Relaxed structures from a DFT study of atomic O adsorbed on bare In0.5Ga0.5As(110)

They can include metastable forms and reference structures, such as a clean host or a free molecule. Learned potentials proposed many of the starting structures, and made any amorphous part.

A slab (As30Ga15In15O), relaxed in r2SCAN+rVV10 with the first 24 atoms held:
61
Lattice="10.1604 0 0 -0.0606 14.3474 0 0 0 26" pbc="T T F"
As 9.29 2.441 5
As 2.495 7.223 5.001
As 5.863 12.005 5.002
As 2.868 0.101 5.187
As 6.235 4.884 5.186
As 9.6 9.665 5.185
In 0.324 0.246 5.726
In 3.692 5.027 5.726
In 7.057 9.808 5.729
Ga 7.025 2.679 5.833
Ga 0.23 7.46 5.834
Ga 3.598 12.243 5.835
As 5.894 1.146 7.337
In 0.028 3.471 7.277
As 9.26 5.927 7.338
In 3.393 8.253 7.279
As 2.467 10.711 7.339
In 6.761 13.036 7.279
Ga 3.418 1.101 7.382
Ga 6.785 5.884 7.382
Ga -0.008 10.668 7.379
As 2.648 3.445 7.492
As 6.013 8.226 7.495
As 9.381 13.01 7.493
In 6.878 2.333 9.449
As 9.293 9.54 9.437
As 2.579 0.04 9.472
As 9.496 2.277 9.541
Ga 3.438 4.687 9.498
As 5.921 4.772 9.46
In 0.024 7.069 9.509
As 2.653 7.051 9.529
Ga 6.812 9.443 9.483
As 6.031 11.784 9.489
In 3.406 11.92 9.47
Ga 0.036 14.257 9.48
As 6.091 0.902 11.483
As 2.569 3.588 11.55
As 5.867 8.307 11.468
Ga 6.808 12.936 11.516
As 9.274 13.084 11.461
Ga 0.098 3.465 11.596
Ga 3.399 8.292 11.553
As 2.627 10.63 11.603
As 9.357 5.782 11.652
In 0.002 10.63 11.695
In 3.487 1.126 11.761
In 6.697 5.826 11.78
Ga 0.226 7.431 13.101
Ga 3.701 12.185 13.117
In 0.351 0.218 13.232
Ga 7.28 2.119 13.162
In 6.972 9.845 13.227
In 3.557 5.266 13.296
As 6.041 12.202 13.75
As 9.531 2.566 13.801
As 2.542 7.581 13.759
O 5.945 3.056 13.936
As 9.425 9.468 13.966
As 2.736 14.219 13.996
As 5.966 4.838 14.187

A slab (As30Ga15In15O), relaxed in r2SCAN+rVV10 with the first 24 atoms held:
61
Lattice="10.1604 0 0 -0.0606 14.3474 0 0 0 26" pbc="T T F"
As 9.29 2.441 5
As 2.495 7.223 5.001
As 5.863 12.005 5.002
As 2.868 0.101 5.187
As 6.235 4.884 5.186
As 9.6 9.665 5.185
In 0.324 0.246 5.726
In 3.692 5.027 5.726
In 7.057 9.808 5.729
Ga 7.025 2.679 5.833
Ga 0.23 7.46 5.834
Ga 3.598 12.243 5.835
As 5.894 1.146 7.337
In 0.028 3.471 7.277
As 9.26 5.927 7.338
In 3.393 8.253 7.279
As 2.467 10.711 7.339
In 6.761 13.036 7.279
Ga 3.418 1.101 7.382
Ga 6.785 5.884 7.382
Ga -0.008 10.668 7.379
As 2.648 3.445 7.492
As 6.013 8.226 7.495
As 9.381 13.01 7.493
As 5.915 4.773 9.429
As 9.304 9.557 9.445
As 2.466 14.312 9.404
In 6.858 2.333 9.455
As 9.473 2.271 9.545
Ga 3.432 4.693 9.483
In 0.033 7.082 9.503
As 2.664 7.052 9.532
Ga 6.817 9.485 9.483
In 3.442 11.875 9.48
Ga -0.011 14.247 9.495
As 6.073 11.86 9.558
As 6.022 1 11.532
As 2.545 3.506 11.472
As 5.903 8.304 11.463
As 9.313 13.134 11.542
In 3.427 1.026 11.633
Ga 0.085 3.395 11.636
As 9.426 5.756 11.638
Ga 3.436 8.245 11.575
As 2.66 10.586 11.622
Ga 6.844 13.03 11.645
In 6.798 5.849 11.677
In 0.027 10.654 11.702
Ga 0.317 7.371 13.11
Ga 3.813 12.101 13.12
Ga 6.652 2.572 13.232
In 3.613 5.086 13.213
In 7.077 9.789 13.226
In 0.552 0.228 13.259
As 2.649 7.413 13.768
As 6.121 12.12 13.817
As 9.804 2.567 13.948
O 8.125 1.916 14.023
As 6.063 4.748 13.992
As 9.529 9.418 13.962
As 2.926 14.165 13.965
